Relaxed crystal structures

AlHfTe3 (R-3), relaxed in HSE06+D3:
{"group": "R-3", "cell": {"a": 7.056, "c": 19.969}, "sites": [["Hf", "6c", 0, 0, 0.3344], ["Al", "6c", 0, 0, 0.0605], ["Te", "18f", 0.3632, 0.0019, 0.0902]]}

AlHfTe3 (R-3), relaxed in r2SCAN:
{"group": "R-3", "cell": {"a": 7.213, "c": 21.494}, "sites": [["Hf", "6c", 0, 0, 0.3338], ["Al", "6c", 0, 0, 0.0571], ["Te", "18f", 0.3601, 0.0008, 0.083]]}

NdSmO3 (R-3), relaxed in HSE06+D3:
{"group": "R-3", "cell": {"a": 5.984, "c": 15.263}, "sites": [["Nd", "6c", 0, 0, 0.3623], ["Sm", "6c", 0, 0, 0.1407], ["O", "18f", 0.2909, 0.0053, 0.2493]]}

YScO3 (R-3), relaxed in HSE06+D3:
{"group": "R-3", "cell": {"a": 5.495, "c": 14.535}, "sites": [["Y", "6c", 0, 0, 0.3627], ["Sc", "6c", 0, 0, 0.1478], ["O", "18f", 0.3053, 0.021, 0.247]]}

TlNdO3 (R-3), relaxed in HSE06+D3:
{"group": "R-3", "cell": {"a": 5.873, "c": 15.038}, "sites": [["Nd", "6c", 0, 0, 0.3643], ["Tl", "6c", 0, 0, 0.1414], ["O", "18f", 0.299, 0.0157, 0.2489]]}

TlSiTe3 (R-3), relaxed in r2SCAN:
{"group": "R-3", "cell": {"a": 7.228, "c": 22.121}, "sites": [["Tl", "6c", 0, 0, 0.3328], ["Si", "6c", 0, 0, 0.0531], ["Te", "18f", 0.329, -0.001, 0.0884]]}

TmLuO3 (R-3), relaxed in HSE06+D3:
{"group": "R-3", "cell": {"a": 5.618, "c": 14.694}, "sites": [["Tm", "6c", 0, 0, 0.3578], ["Lu", "6c", 0, 0, 0.1422], ["O", "18f", 0.2937, 0.0003, 0.2502]]}

TmScO3 (R-3), relaxed in r2SCAN:
{"group": "R-3", "cell": {"a": 5.486, "c": 14.545}, "sites": [["Tm", "6c", 0, 0, 0.3603], ["Sc", "6c", 0, 0, 0.1465], ["O", "18f", 0.3036, 0.0156, 0.248]]}

LuScO3 (R-3), relaxed in HSE06+D3:
{"group": "R-3", "cell": {"a": 5.444, "c": 14.422}, "sites": [["Lu", "6c", 0, 0, 0.3606], ["Sc", "6c", 0, 0, 0.1468], ["O", "18f", 0.3037, 0.0155, 0.2477]]}
